Relaxed structures from a DFT study of tricarbonyl(2,3-dimethylbutadiene)ruthenium adsorbed on TiN(111), with a full layer of O in the places of the next N

They can include metastable forms and reference structures, such as a clean host or a free molecule. Learned potentials proposed many of the starting structures, and made any amorphous part.

A slab (C9H10N36O27RuTi48), relaxed in r2SCAN+rVV10 with the first 48 atoms held:
131
Lattice="10.3475 0 0 -5.1737 8.9612 0 0 0 30" pbc="T T F"
O 1.725 0 5
O 6.898 0 5
O -0.862 1.494 5
O 4.311 1.494 5
O 1.725 2.987 5
O 6.898 2.987 5
O -0.862 4.481 5
O 4.311 4.481 5
O -3.449 5.974 5
O 1.725 5.974 5
O -0.862 7.468 5
O 4.311 7.468 5
Ti 3.449 0 5.95
Ti 8.623 0 5.95
Ti 0.862 1.494 5.95
Ti 6.036 1.494 5.95
Ti -1.725 2.987 5.95
Ti 3.449 2.987 5.95
Ti 0.862 4.481 5.95
Ti 6.036 4.481 5.95
Ti -1.725 5.974 5.95
Ti 3.449 5.974 5.95
Ti -4.311 7.468 5.95
Ti 0.862 7.468 5.95
N 0 0 7.17
N 5.174 0 7.17
N 2.587 1.494 7.17
N 7.761 1.494 7.17
N 0 2.987 7.17
N 5.174 2.987 7.17
N -2.587 4.481 7.17
N 2.587 4.481 7.17
N 0 5.974 7.17
N 5.174 5.974 7.17
N -2.587 7.468 7.17
N 2.587 7.468 7.17
Ti 1.725 0 8.389
Ti 6.898 0 8.389
Ti -0.862 1.494 8.389
Ti 4.311 1.494 8.389
Ti 1.725 2.987 8.389
Ti 6.898 2.987 8.389
Ti -0.862 4.481 8.389
Ti 4.311 4.481 8.389
Ti -3.449 5.974 8.389
Ti 1.725 5.974 8.389
Ti -0.862 7.468 8.389
Ti 4.311 7.468 8.389
N 3.449 0.001 9.608
N 8.624 0.002 9.609
N 0.862 1.494 9.61
N 6.037 1.496 9.609
N -1.724 2.989 9.61
N 3.45 2.989 9.609
N 0.863 4.481 9.608
N 6.037 4.483 9.61
N -1.724 5.975 9.61
N 3.45 5.975 9.609
N -4.31 7.469 9.61
N 0.863 7.469 9.608
Ti 0 0.002 10.821
Ti 5.174 0.003 10.815
Ti 2.588 1.496 10.817
Ti 7.763 1.495 10.821
Ti 0.001 2.991 10.821
Ti 5.174 2.991 10.818
Ti -2.586 4.482 10.821
Ti 2.587 4.483 10.82
Ti 0.003 5.976 10.818
Ti 5.176 5.976 10.822
Ti -2.585 7.471 10.823
Ti 2.588 7.471 10.817
N 1.725 0.001 12.06
N 6.901 0.004 12.054
N -0.862 1.497 12.061
N 4.312 1.496 12.056
N 1.726 2.989 12.058
N 6.901 2.99 12.06
N -0.862 4.482 12.061
N 4.314 4.481 12.058
N -3.449 5.977 12.062
N 1.726 5.974 12.055
N -0.863 7.47 12.055
N 4.315 7.472 12.06
Ti 3.457 0.014 13.306
Ti 8.63 0.008 13.306
Ti 0.871 1.504 13.298
Ti 6.041 1.505 13.298
Ti -1.716 2.996 13.315
Ti 3.455 3.002 13.3
Ti 0.869 4.495 13.306
Ti 6.042 4.493 13.307
Ti -1.716 5.984 13.304
Ti 3.454 5.987 13.288
Ti -4.304 7.476 13.315
Ti 0.866 7.479 13.277
O -0.002 0.003 14.233
O 5.172 0.004 14.223
O 2.589 1.494 14.23
O 7.755 1.489 14.226
O 0.006 2.99 14.225
O 5.173 2.986 14.231
O -2.587 4.48 14.23
O 2.587 4.481 14.23
O 0.005 5.978 14.232
O 5.169 5.972 14.228
O -2.579 7.472 14.222
O 2.585 7.471 14.228
H 2.254 6.289 16.346
H 1.262 8.099 16.333
O -4.113 7.305 16.778
O 9.007 2.234 16.853
H 3.453 5.301 17.19
H 5.948 0.559 17.259
C 2.518 5.853 17.306
C 0.921 8.441 17.307
C 9.097 1.242 17.42
C 5.402 7.817 17.379
H -0.056 7.984 17.499
H 1.741 5.127 17.568
C 2.635 6.875 18.396
C 1.877 8.084 18.404
Ru 4.037 8.601 18.459
H 6.84 1.001 19.427
H 4.249 5.863 19.391
C 7.3 0.022 19.496
C 3.566 6.701 19.476
C -0.022 0.317 19.853
H 3.27 6.926 20.493
H 2.207 8.604 20.507
O 0.613 0.697 20.727

A slab (C9H10N36O27RuTi48), relaxed in r2SCAN+rVV10 with the first 48 atoms held:
131
Lattice="10.3475 0 0 -5.1737 8.9612 0 0 0 30" pbc="T T F"
O 1.725 0 5
O 6.898 0 5
O -0.862 1.494 5
O 4.311 1.494 5
O 1.725 2.987 5
O 6.898 2.987 5
O -0.862 4.481 5
O 4.311 4.481 5
O -3.449 5.974 5
O 1.725 5.974 5
O -0.862 7.468 5
O 4.311 7.468 5
Ti 3.449 0 5.95
Ti 8.623 0 5.95
Ti 0.862 1.494 5.95
Ti 6.036 1.494 5.95
Ti -1.725 2.987 5.95
Ti 3.449 2.987 5.95
Ti 0.862 4.481 5.95
Ti 6.036 4.481 5.95
Ti -1.725 5.974 5.95
Ti 3.449 5.974 5.95
Ti -4.311 7.468 5.95
Ti 0.862 7.468 5.95
N 0 0 7.17
N 5.174 0 7.17
N 2.587 1.494 7.17
N 7.761 1.494 7.17
N 0 2.987 7.17
N 5.174 2.987 7.17
N -2.587 4.481 7.17
N 2.587 4.481 7.17
N 0 5.974 7.17
N 5.174 5.974 7.17
N -2.587 7.468 7.17
N 2.587 7.468 7.17
Ti 1.725 0 8.389
Ti 6.898 0 8.389
Ti -0.862 1.494 8.389
Ti 4.311 1.494 8.389
Ti 1.725 2.987 8.389
Ti 6.898 2.987 8.389
Ti -0.862 4.481 8.389
Ti 4.311 4.481 8.389
Ti -3.449 5.974 8.389
Ti 1.725 5.974 8.389
Ti -0.862 7.468 8.389
Ti 4.311 7.468 8.389
N 3.45 0.001 9.609
N 8.624 0.002 9.608
N 0.863 1.495 9.61
N 6.037 1.494 9.611
N -1.724 2.989 9.609
N 3.451 2.988 9.609
N 0.863 4.482 9.608
N 6.037 4.482 9.609
N -1.724 5.976 9.611
N 3.45 5.976 9.61
N -4.31 7.47 9.609
N 0.863 7.469 9.61
Ti -0.001 0.001 10.822
Ti 5.173 0.001 10.821
Ti 2.59 1.494 10.82
Ti 7.765 1.495 10.822
Ti 0.001 2.992 10.819
Ti 5.176 2.991 10.821
Ti -2.588 4.482 10.82
Ti 2.586 4.481 10.817
Ti 0.003 5.976 10.82
Ti 5.179 5.976 10.819
Ti -2.587 7.472 10.823
Ti 2.588 7.473 10.819
N 1.727 0 12.059
N 6.9 0.002 12.061
N -0.863 1.495 12.058
N 4.313 1.495 12.06
N 1.727 2.991 12.056
N 6.899 2.99 12.06
N -0.86 4.483 12.058
N 4.315 4.481 12.056
N -3.449 5.976 12.061
N 1.723 5.977 12.056
N -0.86 7.471 12.06
N 4.314 7.472 12.058
Ti 3.455 0.012 13.309
Ti 8.63 0.012 13.311
Ti 0.869 1.504 13.282
Ti 6.043 1.505 13.298
Ti -1.717 2.996 13.295
Ti 3.456 2.994 13.302
Ti 0.869 4.491 13.309
Ti 6.045 4.493 13.309
Ti -1.719 5.986 13.294
Ti 3.458 5.989 13.28
Ti -4.305 7.479 13.307
Ti 0.87 7.479 13.306
O 0 0.002 14.234
O 5.174 -0.001 14.233
O 2.588 1.495 14.231
O 7.763 1.494 14.233
O 0.001 2.991 14.232
O 5.173 2.991 14.232
O -2.585 4.481 14.233
O 2.589 4.484 14.213
O 0.002 5.972 14.232
O 5.171 5.973 14.232
O -2.586 7.469 14.233
O 2.589 7.468 14.229
H 0.667 1.538 16.43
H -0.942 4.337 16.403
H 3.638 3.989 16.468
H 2.624 5.703 16.467
C 1.744 3.194 17.236
C 3.173 3.292 17.153
C 1.016 4.425 17.235
C 1.791 5.63 17.154
H 3.732 2.374 17.301
H 1.257 6.561 17.302
C 1.068 1.865 17.395
C -0.475 4.478 17.383
H 1.781 1.109 17.726
H -0.789 5.452 17.756
H -0.865 3.708 18.048
H 0.239 1.892 18.1
Ru 2.49 4.465 18.901
C 4.124 5.43 19.104
O 5.11 6.01 19.147
C 2.831 3.048 20.14
C 1.413 5.447 20.141
O 3.049 2.178 20.85
O 0.757 6.056 20.854

A slab (C9H10N36O27RuTi48), relaxed in r2SCAN+rVV10 with the first 48 atoms held:
131
Lattice="10.3475 0 0 -5.1737 8.9612 0 0 0 30" pbc="T T F"
O 1.725 0 5
O 6.898 0 5
O -0.862 1.494 5
O 4.311 1.494 5
O 1.725 2.987 5
O 6.898 2.987 5
O -0.862 4.481 5
O 4.311 4.481 5
O -3.449 5.974 5
O 1.725 5.974 5
O -0.862 7.468 5
O 4.311 7.468 5
Ti 3.449 0 5.95
Ti 8.623 0 5.95
Ti 0.862 1.494 5.95
Ti 6.036 1.494 5.95
Ti -1.725 2.987 5.95
Ti 3.449 2.987 5.95
Ti 0.862 4.481 5.95
Ti 6.036 4.481 5.95
Ti -1.725 5.974 5.95
Ti 3.449 5.974 5.95
Ti -4.311 7.468 5.95
Ti 0.862 7.468 5.95
N 0 0 7.17
N 5.174 0 7.17
N 2.587 1.494 7.17
N 7.761 1.494 7.17
N 0 2.987 7.17
N 5.174 2.987 7.17
N -2.587 4.481 7.17
N 2.587 4.481 7.17
N 0 5.974 7.17
N 5.174 5.974 7.17
N -2.587 7.468 7.17
N 2.587 7.468 7.17
Ti 1.725 0 8.389
Ti 6.898 0 8.389
Ti -0.862 1.494 8.389
Ti 4.311 1.494 8.389
Ti 1.725 2.987 8.389
Ti 6.898 2.987 8.389
Ti -0.862 4.481 8.389
Ti 4.311 4.481 8.389
Ti -3.449 5.974 8.389
Ti 1.725 5.974 8.389
Ti -0.862 7.468 8.389
Ti 4.311 7.468 8.389
N 3.45 0.001 9.609
N 8.624 0.002 9.61
N 0.863 1.495 9.609
N 6.037 1.495 9.61
N -1.724 2.988 9.609
N 3.45 2.988 9.608
N 0.863 4.482 9.61
N 6.037 4.482 9.61
N -1.724 5.976 9.61
N 3.45 5.976 9.61
N -4.311 7.469 9.609
N 0.863 7.469 9.609
Ti 0.002 0.002 10.821
Ti 5.176 0.001 10.819
Ti 2.588 1.496 10.818
Ti 7.763 1.497 10.822
Ti 0 2.989 10.819
Ti 5.174 2.99 10.819
Ti -2.584 4.482 10.821
Ti 2.589 4.482 10.819
Ti 0.002 5.978 10.822
Ti 5.176 5.977 10.819
Ti -2.586 7.47 10.821
Ti 2.587 7.47 10.821
N 1.726 0.003 12.059
N 6.9 0.001 12.06
N -0.862 1.496 12.06
N 4.312 1.495 12.056
N 1.726 2.988 12.056
N 6.901 2.989 12.059
N -0.862 4.482 12.06
N 4.313 4.483 12.057
N -3.447 5.976 12.059
N 1.725 5.977 12.059
N -0.86 7.469 12.06
N 4.313 7.471 12.059
Ti 3.455 0.011 13.297
Ti 8.631 0.011 13.303
Ti 0.87 1.503 13.298
Ti 6.046 1.504 13.297
Ti -1.716 2.998 13.307
Ti 3.456 2.998 13.301
Ti 0.867 4.494 13.297
Ti 6.044 4.489 13.295
Ti -1.718 5.986 13.304
Ti 3.453 5.985 13.295
Ti -4.304 7.48 13.303
Ti 0.869 7.48 13.307
O 0.002 0 14.232
O 5.173 0.003 14.233
O 2.59 1.499 14.235
O 7.761 1.495 14.233
O 0.003 2.988 14.233
O 5.171 2.983 14.223
O -2.586 4.482 14.232
O 2.586 4.477 14.223
O 0.001 5.974 14.232
O 5.177 5.979 14.226
O -2.587 7.469 14.231
O 2.588 7.468 14.232
H 4.465 1.48 16.432
H 1.655 3.101 16.44
H 5.797 5.058 16.471
H 4.082 6.048 16.477
C 5.742 4.228 17.164
C 3.393 5.583 17.171
C 4.548 3.439 17.261
H 6.682 3.704 17.305
C 3.31 4.154 17.265
H 2.47 6.133 17.318
C 4.618 1.949 17.409
C 1.988 3.466 17.417
H 5.603 1.646 17.764
H 1.232 4.164 17.779
H 3.865 1.551 18.088
H 2.024 2.612 18.092
Ru 4.584 4.925 18.916
C 5.534 6.568 19.109
O -4.241 7.559 19.147
C 5.586 3.861 20.151
C 3.169 5.255 20.16
O 6.209 3.211 20.858
O 2.298 5.465 20.873

A slab (C9H10N36O27RuTi48), relaxed in rev-vdW-DF2 with the first 48 atoms held:
131
Lattice="10.362 0 0 -5.181 8.9737 0 0 0 30.042" pbc="T T F"
O 1.727 0 5.007
O 6.908 0 5.007
O -0.863 1.496 5.007
O 4.317 1.496 5.007
O 1.727 2.991 5.007
O 6.908 2.991 5.007
O -0.863 4.487 5.007
O 4.317 4.487 5.007
O -3.454 5.982 5.007
O 1.727 5.982 5.007
O -0.863 7.479 5.007
O 4.317 7.479 5.007
Ti 3.454 0 5.958
Ti 8.635 0 5.958
Ti 0.863 1.496 5.958
Ti 6.045 1.496 5.958
Ti -1.727 2.991 5.958
Ti 3.454 2.991 5.958
Ti 0.863 4.487 5.958
Ti 6.045 4.487 5.958
Ti -1.727 5.982 5.958
Ti 3.454 5.982 5.958
Ti -4.317 7.479 5.958
Ti 0.863 7.479 5.958
N 0 0 7.18
N 5.181 0 7.18
N 2.591 1.496 7.18
N 7.772 1.496 7.18
N 0 2.991 7.18
N 5.181 2.991 7.18
N -2.591 4.487 7.18
N 2.591 4.487 7.18
N 0 5.982 7.18
N 5.181 5.982 7.18
N -2.591 7.479 7.18
N 2.591 7.479 7.18
Ti 1.727 0 8.401
Ti 6.908 0 8.401
Ti -0.863 1.496 8.401
Ti 4.317 1.496 8.401
Ti 1.727 2.991 8.401
Ti 6.908 2.991 8.401
Ti -0.863 4.487 8.401
Ti 4.317 4.487 8.401
Ti -3.454 5.982 8.401
Ti 1.727 5.982 8.401
Ti -0.863 7.479 8.401
Ti 4.317 7.479 8.401
N 3.455 0.002 9.622
N 8.636 0.002 9.622
N 0.865 1.497 9.623
N 6.045 1.497 9.622
N -1.726 2.993 9.621
N 3.455 2.993 9.622
N 0.865 4.489 9.622
N 6.044 4.488 9.621
N -1.726 5.984 9.621
N 3.455 5.984 9.623
N -4.317 7.48 9.622
N 0.865 7.48 9.622
Ti 0.001 0.003 10.836
Ti 5.182 0.002 10.835
Ti 2.593 1.499 10.835
Ti 7.773 1.499 10.836
Ti 0.001 2.995 10.834
Ti 5.182 2.994 10.834
Ti -2.59 4.489 10.833
Ti 2.592 4.489 10.836
Ti 0.001 5.986 10.834
Ti 5.184 5.986 10.835
Ti -2.59 7.481 10.836
Ti 2.592 7.483 10.835
N 1.729 0.002 12.073
N 6.91 0.002 12.075
N -0.863 1.496 12.073
N 4.318 1.499 12.074
N 1.729 2.994 12.074
N 6.908 2.993 12.069
N -0.86 4.489 12.07
N 4.316 4.489 12.073
N -3.454 5.987 12.07
N 1.728 5.985 12.073
N -0.861 7.483 12.072
N 4.318 7.481 12.075
Ti 3.459 0.009 13.32
Ti 8.64 0.013 13.329
Ti 0.869 1.509 13.314
Ti 6.05 1.507 13.315
Ti -1.721 3.002 13.308
Ti 3.461 3.001 13.329
Ti 0.867 4.498 13.324
Ti 6.051 4.498 13.304
Ti -1.722 5.993 13.3
Ti 3.463 5.995 13.32
Ti -4.31 7.488 13.323
Ti 0.867 7.489 13.321
O 0.004 0.003 14.256
O 5.181 0.001 14.259
O 2.592 1.496 14.255
O 7.771 1.502 14.258
O -0.003 2.994 14.257
O 5.182 2.994 14.257
O -2.591 4.487 14.253
O 2.591 4.491 14.253
O 0 5.983 14.258
O 5.183 5.983 14.257
O -2.589 7.478 14.259
O 2.588 7.477 14.251
H 7.006 3.614 16.429
H -1.826 5.049 16.461
O 3.503 8.876 16.919
O 1.736 3.004 16.954
H 6.171 2.325 17.333
C 6.597 3.336 17.407
C -1.514 5.407 17.448
H -0.467 5.737 17.386
C 9.045 0.828 17.507
C 0.774 2.732 17.531
H 5.764 4.026 17.629
H -2.124 6.296 17.688
C 7.617 3.407 18.509
C -1.688 4.376 18.527
Ru -0.79 2.333 18.576
H 6.904 1.627 19.505
C 7.608 2.457 19.592
C -0.759 4.285 19.624
H 0.131 4.915 19.561
C 0.076 1.367 19.983
H 7.777 2.787 20.618
H -1.118 4.127 20.642
O 0.564 0.82 20.873

A slab (C9H10N36O27RuTi48), relaxed in vdW-DF2 with the first 48 atoms held:
131
Lattice="10.6041 0 0 -5.3021 9.1834 0 0 0 30.744" pbc="T T F"
O 1.768 0 5.124
O 7.069 0 5.124
O -0.883 1.531 5.124
O 4.418 1.531 5.124
O 1.768 3.061 5.124
O 7.069 3.061 5.124
O -0.883 4.592 5.124
O 4.418 4.592 5.124
O -3.535 6.122 5.124
O 1.768 6.122 5.124
O -0.883 7.653 5.124
O 4.418 7.653 5.124
Ti 3.534 0 6.098
Ti 8.837 0 6.098
Ti 0.883 1.531 6.098
Ti 6.186 1.531 6.098
Ti -1.768 3.061 6.098
Ti 3.534 3.061 6.098
Ti 0.883 4.592 6.098
Ti 6.186 4.592 6.098
Ti -1.768 6.122 6.098
Ti 3.534 6.122 6.098
Ti -4.418 7.653 6.098
Ti 0.883 7.653 6.098
N 0 0 7.348
N 5.302 0 7.348
N 2.651 1.531 7.348
N 7.953 1.531 7.348
N 0 3.061 7.348
N 5.302 3.061 7.348
N -2.651 4.592 7.348
N 2.651 4.592 7.348
N 0 6.122 7.348
N 5.302 6.122 7.348
N -2.651 7.653 7.348
N 2.651 7.653 7.348
Ti 1.768 0 8.597
Ti 7.069 0 8.597
Ti -0.883 1.531 8.597
Ti 4.418 1.531 8.597
Ti 1.768 3.061 8.597
Ti 7.069 3.061 8.597
Ti -0.883 4.592 8.597
Ti 4.418 4.592 8.597
Ti -3.535 6.122 8.597
Ti 1.768 6.122 8.597
Ti -0.883 7.653 8.597
Ti 4.418 7.653 8.597
N -1.767 3.062 9.831
N 3.535 3.062 9.832
N -4.418 7.656 9.832
N 0.885 7.654 9.833
N 3.535 0.002 9.853
N 8.837 0.002 9.853
N 0.885 1.532 9.853
N 6.186 1.531 9.852
N 0.885 4.593 9.852
N 6.185 4.593 9.851
N -1.766 6.124 9.851
N 3.536 6.124 9.853
Ti 2.668 1.56 11.093
Ti 7.969 1.559 11.092
Ti -0.028 3.065 11.088
Ti 5.273 3.063 11.089
Ti -2.635 4.569 11.085
Ti 2.669 4.567 11.089
Ti 0.016 6.151 11.092
Ti 5.32 6.153 11.091
Ti -2.681 7.656 11.089
Ti 2.622 7.656 11.09
Ti -5.286 9.162 11.093
Ti 0.016 9.159 11.089
N 7.081 3.062 12.345
N -0.888 4.583 12.349
N -3.541 6.137 12.348
N -0.89 1.542 12.351
N 4.412 1.544 12.352
N 1.782 3.064 12.353
N 4.411 4.583 12.352
N 1.762 6.134 12.351
N -0.869 7.656 12.351
N 4.432 7.656 12.354
N -3.54 9.174 12.354
N 1.762 9.174 12.355
Ti 3.536 0.007 13.569
Ti 8.838 0.012 13.578
Ti 0.888 1.54 13.569
Ti 6.192 1.538 13.57
Ti 0.885 4.601 13.572
Ti 6.19 4.6 13.556
Ti -1.762 6.127 13.557
Ti 3.542 6.133 13.572
Ti -1.76 3.069 13.758
Ti 3.537 3.071 13.801
Ti -4.414 7.662 13.791
Ti 0.886 7.663 13.79
O 2.661 1.545 14.571
O 7.958 1.554 14.569
O -0.018 3.063 14.568
O 5.288 3.063 14.573
O 2.661 4.585 14.569
O 7.959 4.579 14.563
O 0.007 6.138 14.574
O 5.314 6.137 14.572
O 2.635 7.649 14.567
O -2.665 7.65 14.575
O -5.29 9.175 14.574
O 0.006 9.173 14.575
H 7.03 3.838 16.773
H -2.043 5.31 16.807
O 8.805 0.023 17.213
O 1.651 3.202 17.251
H 6.206 2.559 17.674
C 6.634 3.56 17.747
H -0.685 5.987 17.715
C 9.159 0.957 17.793
C 0.685 2.922 17.82
C -1.722 5.653 17.788
H 5.813 4.249 17.981
H -2.33 6.528 18.049
C 7.675 3.62 18.849
Ru -0.917 2.505 18.884
C -1.875 4.597 18.866
H 6.956 1.834 19.825
C 7.66 2.652 19.917
C -0.925 4.522 19.947
H -0.055 5.164 19.879
C -0.03 1.522 20.337
H 7.849 2.955 20.938
H -1.256 4.338 20.961
O 0.46 0.978 21.229
